Relaxed structures: monolayer ZrNCl on Pb(111)

The learned potential PET-MAD placed the sheet on the contact. DFT then relaxed the sheet and the contact's outer planes.

The sheet on a slab of the contact (Cl2N2Pb4Zr2), relaxed in r2SCAN+rVV10:
10
Lattice="3.6036 0 0 -1.8018 3.1209 0 0 0 31.9355" pbc="T T F"
Pb 0 0 7.03
Pb 1.802 1.04 9.731
Pb 0 2.081 12.618
Pb 0.001 0 15.315
Cl 0.032 2.085 18.684
Zr 1.834 1.045 20.52
N 0.032 0.004 20.953
N 1.834 1.045 22.677
Zr 0.032 0.004 23.128
Cl 0.032 2.085 24.933

The sheet on a slab of the contact (Cl2N2Pb5Zr2), relaxed in r2SCAN+rVV10:
11
Lattice="3.6036 0 0 -1.8018 3.1209 0 0 0 34.6209" pbc="T T F"
Pb 0 2.081 7.135
Pb 0 0 9.762
Pb 1.802 1.04 12.606
Pb 0 2.081 15.424
Pb 0.004 0.001 18.064
Cl 0.084 2.096 21.302
Zr 1.886 1.055 23.15
N 0.085 0.015 23.577
N 1.887 1.056 25.304
Zr 0.085 0.015 25.755
Cl 0.085 2.096 27.56
